Relaxed structures from a DFT study of S on Ge's site at the I3 (T2) stacking fault on (0001) in Ge (P63/mmc)

They can include metastable forms, forms that only their symmetry keeps from distorting, and reference structures, such as a clean host or a free molecule. Many lattices were held, and may come from another functional. Learned potentials proposed many of the starting structures, and made any amorphous part.

A periodic cell with the fault and a point defect at one site (191 Ge and 1 S atoms), relaxed in r2SCAN:
192
Lattice="11.9986 -6.9274 0 0 13.8548 0 0 0 26.3789" pbc="T T T"
Ge 9.995 -3.466 0.018
Ge 3.995 -0.002 0.021
Ge 7.995 -0.002 0.019
Ge 11.995 -0.003 0.025
Ge 1.995 3.46 0.02
Ge 5.995 3.461 0.019
Ge 9.996 3.461 0.019
Ge 3.996 6.924 0.019
Ge 7.996 6.926 0.019
Ge 11.994 6.925 0.021
Ge 1.997 10.389 0.019
Ge 5.995 10.389 0.025
Ge 9.987 -3.468 2.49
Ge 3.986 -0.006 2.493
Ge 7.985 -0.006 2.491
Ge 11.987 -0.008 2.499
Ge 1.988 3.454 2.492
Ge 5.987 3.457 2.492
Ge 9.987 3.454 2.491
Ge 3.987 6.918 2.491
Ge 7.985 6.922 2.491
Ge 11.985 6.92 2.493
Ge 1.991 10.383 2.491
Ge 5.987 10.385 2.499
Ge 7.986 -2.313 3.327
Ge 11.987 -2.319 3.326
Ge 1.984 1.145 3.325
Ge 5.984 1.147 3.324
Ge 9.982 1.145 3.328
Ge 3.985 4.609 3.324
Ge 7.986 4.611 3.32
Ge 11.986 4.606 3.318
Ge 1.99 8.073 3.328
Ge 5.982 8.072 3.328
Ge 9.982 8.078 3.318
Ge 3.985 11.54 3.326
Ge 7.98 -2.315 5.803
Ge 11.983 -2.323 5.798
Ge 1.97 1.138 5.796
Ge 5.972 1.143 5.797
Ge 9.972 1.14 5.803
Ge 3.975 4.601 5.797
Ge 7.981 4.608 5.791
Ge 11.98 4.6 5.786
Ge 1.985 8.069 5.803
Ge 5.973 8.067 5.803
Ge 9.973 8.075 5.786
Ge 3.979 11.54 5.799
Ge 9.98 -3.472 6.629
Ge 3.973 -0.006 6.636
Ge 7.966 -0.004 6.646
Ge 11.98 -0.012 6.622
Ge 1.981 3.444 6.636
Ge 5.981 3.454 6.62
Ge 9.98 3.451 6.621
Ge 3.979 6.901 6.647
Ge 7.978 6.918 6.622
Ge 11.963 6.907 6.613
Ge 1.983 10.379 6.63
Ge 5.98 10.382 6.622
Ge 9.983 -3.474 9.105
Ge 3.911 0.002 9.111
Ge 7.953 -0.006 9.136
Ge 11.976 -0.019 9.092
Ge 1.956 3.386 9.111
Ge 9.983 3.445 9.094
Ge 5.995 3.462 9.095
Ge 3.97 6.891 9.136
Ge 7.974 6.924 9.094
Ge 11.962 6.907 9.079
Ge 1.984 10.383 9.106
Ge 5.971 10.381 9.093
Ge 7.972 -2.325 9.929
Ge 11.988 -2.322 9.928
Ge 9.978 1.138 9.922
Ge 5.915 1.164 9.931
Ge 3.965 4.541 9.932
Ge 7.992 4.615 9.924
Ge 11.972 4.603 9.923
Ge 1.972 8.067 9.929
Ge 5.974 8.073 9.922
Ge 9.972 8.067 9.922
Ge 3.983 11.543 9.929
Ge 1.911 1.104 10.017
Ge 9.986 -5.76 12.373
Ge 11.968 -2.379 12.38
Ge 7.975 -2.27 12.38
Ge 10.058 1.13 12.368
Ge 6.112 1.154 12.4
Ge 8.009 4.625 12.376
Ge 4.055 4.716 12.401
Ge 2.022 8.042 12.381
Ge 6.007 8.146 12.369
Ge 0.005 11.529 12.373
Ge 3.924 11.555 12.381
Ge 2.24 1.294 12.453
Ge 1.947 -1.065 13.137
Ge 0.051 2.219 13.136
Ge 7.998 -4.582 13.206
Ge 5.93 -1.16 13.236
Ge 10.001 -1.164 13.206
Ge 8.1 2.316 13.21
Ge 1.959 5.715 13.235
Ge 10.005 5.777 13.19
Ge 6.055 5.857 13.21
Ge 0.031 9.218 13.206
Ge 3.992 9.244 13.206
S 4.862 2.807 13.612
Ge 11.983 -4.613 15.611
Ge 1.997 12.684 15.611
Ge 8.008 -4.609 15.679
Ge 5.996 -1.166 15.705
Ge 10.006 -1.149 15.681
Ge 8.035 2.317 15.682
Ge 1.988 5.776 15.705
Ge 6.024 5.8 15.682
Ge 10.005 5.776 15.667
Ge 0.013 9.239 15.679
Ge 4.008 9.24 15.681
Ge 4.068 2.349 15.793
Ge 1.986 1.147 16.418
Ge 10.011 -5.769 16.495
Ge 8.013 -2.306 16.514
Ge 11.994 -2.327 16.508
Ge 6.066 1.139 16.536
Ge 10.023 1.157 16.517
Ge 8.012 4.626 16.509
Ge 4.019 4.684 16.536
Ge 2.01 8.092 16.514
Ge 6.013 8.102 16.517
Ge 0.01 11.554 16.495
Ge 3.982 11.55 16.508
Ge 10.009 -5.769 18.948
Ge 2.029 1.171 18.904
Ge 0.009 11.552 18.948
Ge 3.998 -2.309 18.96
Ge 8.006 -2.305 18.966
Ge 6.016 1.154 18.987
Ge 10.014 1.16 18.967
Ge 0 4.616 18.959
Ge 4.008 4.632 18.987
Ge 8.008 4.623 18.962
Ge 2.008 8.085 18.966
Ge 6.012 8.092 18.967
Ge 6.004 -3.454 19.791
Ge 10.003 -3.465 19.791
Ge 0.023 0.013 19.759
Ge 4.003 0.003 19.78
Ge 8.021 0.001 19.8
Ge 2.004 3.465 19.78
Ge 6.011 3.47 19.797
Ge 10.011 3.472 19.788
Ge 0.011 6.926 19.791
Ge 4.012 6.945 19.801
Ge 8.012 6.932 19.788
Ge 2.001 10.395 19.792
Ge 0.012 0.007 22.244
Ge 6.002 -3.459 22.265
Ge 10.001 -3.463 22.265
Ge 4.001 0.004 22.258
Ge 8.007 0.002 22.272
Ge 2.005 3.462 22.258
Ge 6.006 3.467 22.27
Ge 10.005 3.467 22.263
Ge 0.006 6.926 22.265
Ge 4.006 6.932 22.272
Ge 8.006 6.93 22.263
Ge 2.002 10.392 22.265
Ge 10.007 -5.774 23.09
Ge 4 -2.306 23.094
Ge 8.001 -2.309 23.099
Ge 2.003 1.156 23.095
Ge 6.001 1.154 23.094
Ge 10.006 1.157 23.097
Ge 0.003 4.617 23.094
Ge 4.001 4.619 23.094
Ge 8.004 4.62 23.097
Ge 2.001 8.083 23.099
Ge 6.005 8.086 23.098
Ge 0.004 11.552 23.09
Ge 7.994 -2.312 25.57
Ge 11.996 -2.312 25.567
Ge 1.995 1.151 25.567
Ge 5.994 1.151 25.567
Ge 9.997 1.152 25.569
Ge 3.994 4.615 25.567
Ge 7.995 4.616 25.568
Ge 11.995 4.618 25.564
Ge 1.995 8.079 25.57
Ge 5.996 8.081 25.569
Ge 9.997 8.079 25.564
Ge 3.996 11.544 25.568

A periodic cell with the fault and a point defect at one site (191 Ge and 1 S atoms), relaxed in r2SCAN:
192
Lattice="11.9986 -6.9274 0 0 13.8548 0 0 0 26.3789" pbc="T T T"
Ge 11.997 -6.926 0.019
Ge 5.995 -3.461 0.019
Ge 9.998 -3.461 0.02
Ge 3.998 0.002 0.019
Ge 7.998 0.002 0.019
Ge 11.996 -0.001 0.019
Ge 1.999 3.465 0.019
Ge 5.997 3.465 0.019
Ge 9.996 3.466 0.02
Ge 3.998 6.929 0.019
Ge 7.998 6.927 0.02
Ge 2 10.392 0.02
Ge 5.996 -3.462 2.488
Ge 9.999 -3.46 2.489
Ge -0.001 0.002 2.489
Ge 3.999 0.002 2.49
Ge 7.999 0.001 2.49
Ge 11.997 -0.001 2.488
Ge 2 3.465 2.49
Ge 5.999 3.465 2.49
Ge 9.997 3.467 2.488
Ge 3.999 6.929 2.49
Ge 8 6.927 2.488
Ge 2.001 10.392 2.488
Ge 9.997 -5.771 3.317
Ge 3.998 -2.308 3.32
Ge 7.997 -2.31 3.317
Ge 1.999 1.156 3.319
Ge 5.998 1.156 3.319
Ge 9.999 1.157 3.317
Ge -0.001 4.619 3.32
Ge 3.998 4.619 3.319
Ge 7.998 4.619 3.321
Ge 1.997 8.083 3.317
Ge 6 8.084 3.317
Ge -0.001 11.546 3.317
Ge 9.997 -5.772 5.786
Ge 4 -2.309 5.792
Ge 8 -2.31 5.785
Ge 11.997 -2.306 5.792
Ge 1.999 1.156 5.79
Ge 6.001 1.155 5.79
Ge 10.001 1.156 5.786
Ge 3.999 4.621 5.79
Ge 8.001 4.621 5.792
Ge 11.997 4.619 5.786
Ge 1.999 8.085 5.785
Ge 6 8.085 5.786
Ge 11.997 -6.927 6.617
Ge 6.002 -3.463 6.619
Ge 9.998 -3.463 6.619
Ge 4.001 0.002 6.619
Ge 8.004 0 6.616
Ge 2.001 3.466 6.619
Ge 6 3.466 6.619
Ge 10.002 3.465 6.62
Ge 0.001 6.932 6.619
Ge 4 6.933 6.616
Ge 8 6.932 6.62
Ge 1.999 10.392 6.619
Ge 11.997 -6.926 9.096
Ge 9.995 -3.462 9.095
Ge 4 -0.006 9.094
Ge 8 -0.001 9.095
Ge 11.996 0.005 9.095
Ge 1.993 3.47 9.095
Ge 6.006 3.469 9.094
Ge 10.002 3.465 9.095
Ge 3.998 6.931 9.095
Ge 8.001 6.932 9.095
Ge 1.998 10.389 9.094
Ge 6.001 10.389 9.095
Ge 10.001 -5.77 9.928
Ge 7.995 -2.307 9.927
Ge 11.991 -2.304 9.922
Ge 2.003 1.158 9.911
Ge 5.996 1.157 9.911
Ge 9.994 1.157 9.928
Ge 3.999 4.616 9.912
Ge 8.005 4.623 9.921
Ge 1.998 8.08 9.927
Ge 5.998 8.079 9.928
Ge 0.002 11.548 9.928
Ge 3.999 11.539 9.922
Ge 10.002 -5.768 12.379
Ge 7.993 -2.308 12.377
Ge 11.989 -2.303 12.374
Ge 1.937 1.119 12.354
Ge 6.055 1.119 12.352
Ge 9.99 1.158 12.38
Ge 8.006 4.624 12.373
Ge 3.995 4.687 12.353
Ge 1.995 8.08 12.378
Ge 5.997 8.076 12.38
Ge 0.003 11.549 12.379
Ge 3.999 11.537 12.374
Ge 7.998 -4.617 13.213
Ge 11.992 -4.604 13.22
Ge 5.991 -1.165 13.218
Ge 9.986 -1.15 13.207
S 3.992 2.31 13.197
Ge 7.999 2.324 13.217
Ge 11.997 2.312 13.213
Ge 1.984 5.774 13.218
Ge 6.011 5.769 13.218
Ge 10.006 5.779 13.209
Ge 3.995 9.227 13.207
Ge 2.007 12.69 13.219
Ge 7.996 -4.618 15.688
Ge 11.988 -4.615 15.691
Ge 5.997 -1.159 15.69
Ge 9.993 -1.153 15.684
Ge 8 2.312 15.689
Ge 11.995 2.311 15.688
Ge 1.992 5.779 15.69
Ge 6 5.777 15.69
Ge 9.996 5.775 15.685
Ge 3.995 9.235 15.684
Ge 1.995 12.694 15.691
Ge 3.991 2.309 15.814
Ge 7.999 -2.311 16.517
Ge 11.993 -2.306 16.517
Ge 1.978 1.145 16.521
Ge 6.011 1.147 16.518
Ge 9.999 1.154 16.516
Ge 3.996 4.638 16.519
Ge 7.999 4.621 16.517
Ge 11.992 4.617 16.518
Ge 1.996 8.088 16.517
Ge 5.997 8.087 16.516
Ge 9.991 8.081 16.518
Ge 3.997 11.544 16.516
Ge 7.996 -2.31 18.968
Ge 11.993 -2.307 18.969
Ge 1.991 1.152 18.972
Ge 5.999 1.154 18.969
Ge 9.996 1.154 18.968
Ge 3.996 4.623 18.97
Ge 7.996 4.619 18.968
Ge 11.992 4.62 18.969
Ge 1.995 8.085 18.968
Ge 5.994 8.085 18.968
Ge 9.994 8.08 18.97
Ge 3.996 11.545 18.968
Ge 5.997 -3.463 19.794
Ge 9.995 -3.464 19.793
Ge 3.996 0.002 19.788
Ge 8.002 -0.004 19.798
Ge 11.996 0.002 19.794
Ge 1.997 3.464 19.788
Ge 5.995 3.465 19.789
Ge 9.996 3.463 19.793
Ge 3.995 6.936 19.799
Ge 7.994 6.929 19.793
Ge 11.989 6.925 19.802
Ge 1.995 10.393 19.792
Ge 5.997 -3.462 22.267
Ge 9.997 -3.463 22.266
Ge 3.998 0.003 22.263
Ge 8 -0.001 22.27
Ge 11.997 0.002 22.267
Ge 1.999 3.465 22.263
Ge 5.996 3.464 22.264
Ge 9.997 3.465 22.266
Ge 3.997 6.932 22.27
Ge 7.996 6.929 22.266
Ge 11.993 6.927 22.272
Ge 1.997 10.393 22.266
Ge 3.996 -2.308 23.094
Ge 7.996 -2.309 23.099
Ge 11.996 -2.309 23.094
Ge 1.996 1.155 23.095
Ge 5.997 1.155 23.095
Ge 9.997 1.156 23.099
Ge 3.997 4.62 23.095
Ge 7.996 4.619 23.095
Ge 11.995 4.617 23.099
Ge 1.996 8.084 23.099
Ge 5.997 8.083 23.099
Ge 9.994 8.083 23.099
Ge 9.995 -5.771 25.57
Ge 3.996 -2.307 25.566
Ge 7.996 -2.309 25.57
Ge 11.997 -2.31 25.566
Ge 1.997 1.155 25.567
Ge 5.997 1.155 25.567
Ge 9.997 1.156 25.57
Ge 3.997 4.619 25.567
Ge 7.996 4.619 25.566
Ge 11.996 4.618 25.57
Ge 1.996 8.082 25.57
Ge 5.998 8.083 25.57

A periodic cell with the fault and a point defect at one site (191 Ge and 1 S atoms), relaxed in r2SCAN:
192
Lattice="11.9986 -6.9274 0 0 13.8548 0 0 0 26.3789" pbc="T T T"
Ge 6.002 -3.465 0.022
Ge 10.001 -3.465 0.022
Ge 0.003 -0.002 0.023
Ge 4.002 -0.002 0.023
Ge 8.002 -0.002 0.023
Ge 2.003 3.462 0.023
Ge 6.003 3.462 0.021
Ge 10.002 3.462 0.023
Ge 0.004 6.925 0.022
Ge 4.002 6.926 0.022
Ge 8.002 6.926 0.023
Ge 2.002 10.389 0.021
Ge 6.004 -3.464 2.494
Ge 10.003 -3.465 2.494
Ge 0.004 -0.001 2.495
Ge 4.003 -0.001 2.495
Ge 8.003 -0.002 2.494
Ge 2.004 3.463 2.495
Ge 6.003 3.462 2.494
Ge 10.002 3.463 2.494
Ge 0.004 6.927 2.494
Ge 4.003 6.927 2.494
Ge 8.003 6.926 2.494
Ge 2.003 10.39 2.494
Ge 10.002 -5.774 3.325
Ge 4.002 -2.311 3.324
Ge 8.002 -2.311 3.325
Ge 2.003 1.153 3.327
Ge 6.003 1.154 3.324
Ge 10.002 1.153 3.324
Ge 0.002 4.617 3.324
Ge 4.003 4.617 3.324
Ge 8.002 4.617 3.325
Ge 2.002 8.081 3.325
Ge 6.003 8.081 3.324
Ge 0.003 11.544 3.325
Ge 10.001 -5.773 5.794
Ge 4.005 -2.313 5.793
Ge 8.002 -2.31 5.796
Ge 2.004 1.153 5.801
Ge 6.006 1.154 5.793
Ge 10.003 1.154 5.795
Ge 0.002 4.62 5.794
Ge 4.005 4.619 5.793
Ge 8.003 4.617 5.795
Ge 2.003 8.08 5.795
Ge 6.003 8.081 5.795
Ge 0.003 11.543 5.794
Ge 6.004 -3.465 6.627
Ge 10.003 -3.464 6.622
Ge 0.003 -0.001 6.626
Ge 4.007 -0.002 6.625
Ge 8.005 0 6.626
Ge 2.005 3.465 6.626
Ge 6.004 3.463 6.621
Ge 10.004 3.462 6.626
Ge 0.004 6.927 6.627
Ge 4.005 6.927 6.625
Ge 8.003 6.927 6.626
Ge 2.005 10.39 6.621
Ge 6.006 -3.468 9.1
Ge 9.998 -3.463 9.096
Ge 4.017 -0.01 9.102
Ge 8.007 -0.002 9.099
Ge 2.002 3.478 9.104
Ge 6.006 3.465 9.095
Ge 10 3.46 9.1
Ge 0.003 6.93 9.1
Ge 4.005 6.93 9.099
Ge 8 6.925 9.1
Ge 11.991 6.92 9.104
Ge 2.003 10.385 9.096
Ge 9.997 -5.77 9.926
Ge 8.001 -2.31 9.932
Ge 11.993 -2.308 9.926
Ge 2.006 1.154 9.87
Ge 6.008 1.157 9.924
Ge 10.001 1.153 9.934
Ge 4.008 4.62 9.924
Ge 8.002 4.617 9.932
Ge 2.003 8.079 9.932
Ge 6.002 8.08 9.933
Ge 0.003 11.538 9.925
Ge 4.001 11.536 9.925
Ge 4.018 -2.314 12.375
Ge 8.012 -2.315 12.386
Ge 6.009 1.142 12.374
S 2.01 1.154 12.38
Ge 10.001 1.153 12.387
Ge 0.007 4.633 12.376
Ge 3.995 4.63 12.373
Ge 7.992 4.611 12.386
Ge 11.987 4.618 12.375
Ge 2.004 8.093 12.385
Ge 6.001 8.08 12.387
Ge 9.996 8.069 12.376
Ge 8.008 -4.622 13.214
Ge 6.01 -1.161 13.216
Ge 10.004 -1.157 13.218
Ge 7.996 2.304 13.216
Ge 4.084 2.356 13.248
Ge 2.002 5.782 13.216
Ge 5.997 5.768 13.216
Ge 9.993 5.767 13.217
Ge 0.004 9.243 13.214
Ge 4.003 9.239 13.217
Ge 2.006 12.604 13.25
Ge 11.92 -4.569 13.251
Ge 8.005 -4.621 15.687
Ge 11.985 -4.611 15.7
Ge 6.006 -1.158 15.693
Ge 10.002 -1.158 15.688
Ge 4.012 2.314 15.697
Ge 7.997 2.305 15.688
Ge 2.002 5.777 15.692
Ge 5.997 5.769 15.687
Ge 9.995 5.768 15.693
Ge 0.003 9.24 15.687
Ge 4 9.238 15.688
Ge 2.002 12.683 15.699
Ge 4.009 -2.311 16.519
Ge 8.007 -2.314 16.516
Ge 6.005 1.148 16.519
Ge 2 1.153 16.506
Ge 10.002 1.154 16.51
Ge 0.005 4.625 16.52
Ge 3.999 4.623 16.519
Ge 7.995 4.614 16.515
Ge 11.994 4.617 16.519
Ge 2.002 8.087 16.516
Ge 6.002 8.081 16.51
Ge 9.996 8.075 16.52
Ge 4.002 -2.31 18.972
Ge 8 -2.312 18.969
Ge 5.998 1.149 18.972
Ge 1.999 1.151 18.968
Ge 9.999 1.153 18.964
Ge 0.003 4.617 18.973
Ge 3.997 4.615 18.972
Ge 7.998 4.615 18.969
Ge 11.997 4.618 18.972
Ge 2 8.08 18.969
Ge 5.999 8.079 18.964
Ge 10 8.076 18.973
Ge 10.001 -3.466 19.795
Ge 0.003 -0.001 19.8
Ge 3.998 -0.001 19.799
Ge 8.002 -0.001 19.795
Ge 2 3.459 19.799
Ge 5.999 3.461 19.795
Ge 9.999 3.46 19.795
Ge 0 6.927 19.796
Ge 4.002 6.926 19.794
Ge 7.997 6.925 19.795
Ge 2.001 10.39 19.794
Ge 6.001 10.387 19.796
Ge 10.001 -3.466 22.269
Ge 4.001 -0.002 22.27
Ge 8.002 -0.001 22.268
Ge 2.002 3.462 22.27
Ge 6.001 3.462 22.27
Ge 10 3.46 22.268
Ge 0.001 6.926 22.269
Ge 4.002 6.926 22.268
Ge 7.999 6.926 22.268
Ge 2.002 10.39 22.269
Ge 6.001 10.388 22.268
Ge 0.001 13.853 22.271
Ge 8 -2.311 23.098
Ge 2 1.152 23.1
Ge 6.001 1.152 23.1
Ge 10 1.152 23.101
Ge 0.001 4.617 23.1
Ge 4 4.617 23.1
Ge 8 4.616 23.098
Ge 2.001 8.079 23.098
Ge 6 8.08 23.1
Ge 9.999 8.079 23.1
Ge 0 11.543 23.099
Ge 4.001 11.543 23.1
Ge 10.001 -5.775 25.571
Ge 4.001 -2.311 25.571
Ge 8.001 -2.311 25.569
Ge 2.002 1.152 25.571
Ge 6.001 1.152 25.571
Ge 10.001 1.152 25.572
Ge 0.002 4.616 25.571
Ge 4.002 4.616 25.571
Ge 8.001 4.616 25.569
Ge 2.002 8.08 25.569
Ge 6.001 8.08 25.572
Ge 0.002 11.543 25.57

A periodic cell with the fault and a point defect at one site (191 Ge and 1 S atoms), relaxed in r2SCAN:
192
Lattice="11.9986 -6.9274 0 0 13.8548 0 0 0 26.3789" pbc="T T T"
Ge 5.998 -3.463 0.02
Ge 9.998 -3.462 0.016
Ge -0.001 0.001 0.019
Ge 3.999 0.001 0.019
Ge 7.998 0.001 0.02
Ge 2 3.465 0.019
Ge 6 3.466 0.016
Ge 9.999 3.465 0.02
Ge -0.001 6.928 0.02
Ge 3.999 6.928 0.019
Ge 7.998 6.929 0.02
Ge 1.999 10.391 0.015
Ge 5.999 -3.463 2.492
Ge 9.999 -3.463 2.487
Ge 0.001 0.002 2.492
Ge 3.998 0.002 2.491
Ge 7.999 0 2.491
Ge 2 3.463 2.492
Ge 5.999 3.465 2.487
Ge 9.998 3.465 2.492
Ge -0.001 6.928 2.493
Ge 3.999 6.928 2.491
Ge 7.999 6.929 2.492
Ge 1.999 10.392 2.486
Ge 9.998 -5.771 3.32
Ge 7.999 -2.309 3.321
Ge 11.997 -2.31 3.32
Ge 1.999 1.155 3.328
Ge 5.998 1.157 3.318
Ge 9.997 1.155 3.324
Ge 4 4.618 3.32
Ge 7.997 4.619 3.322
Ge 1.999 8.083 3.321
Ge 5.997 8.082 3.324
Ge 0.001 11.546 3.319
Ge 3.996 11.545 3.318
Ge 9.993 -5.767 5.791
Ge 7.994 -2.307 5.794
Ge 11.991 -2.308 5.791
Ge 1.999 1.154 5.806
Ge 6.003 1.16 5.789
Ge 9.996 1.154 5.797
Ge 4.005 4.619 5.79
Ge 8.002 4.621 5.794
Ge 1.999 8.077 5.793
Ge 5.997 8.081 5.797
Ge 0.001 11.539 5.79
Ge 3.996 11.537 5.788
Ge 5.998 -3.462 6.623
Ge 9.995 -3.461 6.623
Ge 4.014 -0.009 6.612
Ge 7.995 0.001 6.626
Ge 1.999 3.478 6.617
Ge 6.003 3.467 6.622
Ge 10 3.465 6.625
Ge 0 6.926 6.625
Ge 3.998 6.924 6.626
Ge 8.001 6.929 6.625
Ge 11.986 6.92 6.617
Ge 1.999 10.387 6.622
Ge 5.996 -3.462 9.091
Ge 9.992 -3.46 9.096
Ge 4.078 -0.048 9.059
Ge 7.992 0.002 9.096
Ge 11.996 -0.003 9.093
Ge 6.006 3.468 9.095
Ge 10.001 3.467 9.094
Ge 1.997 3.556 9.065
Ge 3.997 6.922 9.096
Ge 8.002 6.931 9.095
Ge 11.916 6.879 9.064
Ge 1.999 10.382 9.095
Ge 9.99 -5.763 9.936
Ge 7.988 -2.305 9.925
Ge 11.984 -2.304 9.935
S 1.992 1.157 9.93
Ge 6.004 1.166 9.933
Ge 9.998 1.155 9.923
Ge 4.012 4.62 9.934
Ge 8.007 4.625 9.925
Ge 1.997 8.071 9.924
Ge 5.998 8.084 9.922
Ge 0.004 11.532 9.936
Ge 3.995 11.532 9.932
Ge 4.006 -2.309 12.382
Ge 7.999 -2.309 12.378
Ge 1.994 1.158 12.44
Ge 6.002 1.152 12.383
Ge 9.997 1.157 12.377
Ge 0 4.629 12.385
Ge 3.997 4.627 12.385
Ge 7.997 4.62 12.378
Ge 11.99 4.617 12.386
Ge 1.997 8.086 12.378
Ge 5.999 8.084 12.376
Ge 9.992 8.079 12.386
Ge 7.994 -4.616 13.211
Ge 11.981 -4.607 13.21
Ge 6.002 -1.155 13.214
Ge 9.994 -1.15 13.21
Ge 4.009 2.318 13.206
Ge 7.999 2.312 13.209
Ge 11.995 2.307 13.211
Ge 1.998 5.78 13.215
Ge 5.999 5.777 13.21
Ge 9.993 5.772 13.216
Ge 3.998 9.235 13.208
Ge 1.998 12.686 13.204
Ge 7.996 -4.618 15.687
Ge 11.993 -4.615 15.688
Ge 5.998 -1.154 15.692
Ge 9.997 -1.152 15.686
Ge 3.999 2.312 15.684
Ge 7.996 2.31 15.685
Ge 11.995 2.311 15.687
Ge 1.998 5.775 15.692
Ge 5.996 5.775 15.686
Ge 9.995 5.774 15.693
Ge 3.998 9.239 15.684
Ge 1.997 12.699 15.684
Ge 9.995 -5.772 16.517
Ge 3.999 -2.308 16.514
Ge 8 -2.308 16.514
Ge 11.997 -2.305 16.516
Ge 1.998 1.156 16.506
Ge 5.998 1.156 16.514
Ge 9.997 1.157 16.512
Ge 3.998 4.621 16.514
Ge 7.996 4.619 16.514
Ge 11.996 4.619 16.515
Ge 1.998 8.086 16.513
Ge 5.997 8.084 16.512
Ge 9.996 -5.771 18.968
Ge 3.997 -2.307 18.965
Ge 7.997 -2.308 18.966
Ge 11.996 -2.307 18.967
Ge 1.997 1.156 18.961
Ge 5.996 1.156 18.966
Ge 9.996 1.156 18.964
Ge 3.996 4.619 18.966
Ge 7.996 4.619 18.965
Ge 11.996 4.62 18.966
Ge 1.997 8.084 18.965
Ge 5.996 8.083 18.964
Ge 5.997 -3.463 19.791
Ge 9.997 -3.461 19.794
Ge -0.001 0.002 19.792
Ge 3.996 0.002 19.791
Ge 7.997 0.002 19.792
Ge 11.996 0.003 19.792
Ge 1.998 3.464 19.791
Ge 5.997 3.466 19.793
Ge 9.997 3.465 19.792
Ge 3.998 6.93 19.791
Ge 7.996 6.929 19.792
Ge 1.998 10.393 19.792
Ge 5.998 -3.462 22.265
Ge 9.997 -3.462 22.267
Ge 0 0.002 22.265
Ge 3.998 0.002 22.265
Ge 7.998 0.003 22.266
Ge 11.997 0.002 22.266
Ge 1.999 3.465 22.265
Ge 5.999 3.466 22.267
Ge 9.997 3.464 22.266
Ge 3.999 6.93 22.265
Ge 7.997 6.929 22.266
Ge 1.999 10.393 22.266
Ge 9.997 -5.772 23.096
Ge 3.998 -2.308 23.095
Ge 7.996 -2.307 23.096
Ge 11.997 -2.308 23.096
Ge 1.998 1.156 23.097
Ge 5.997 1.156 23.096
Ge 9.997 1.156 23.098
Ge 3.997 4.62 23.096
Ge 7.998 4.62 23.097
Ge 11.996 4.619 23.095
Ge 1.998 8.082 23.096
Ge 5.997 8.084 23.098
Ge 9.997 -5.772 25.567
Ge 3.998 -2.309 25.566
Ge 7.997 -2.309 25.567
Ge 11.997 -2.309 25.567
Ge 1.998 1.155 25.569
Ge 5.998 1.155 25.567
Ge 9.997 1.155 25.568
Ge 3.998 4.619 25.566
Ge 7.998 4.619 25.568
Ge 11.996 4.619 25.566
Ge 1.998 8.081 25.567
Ge 5.997 8.083 25.567
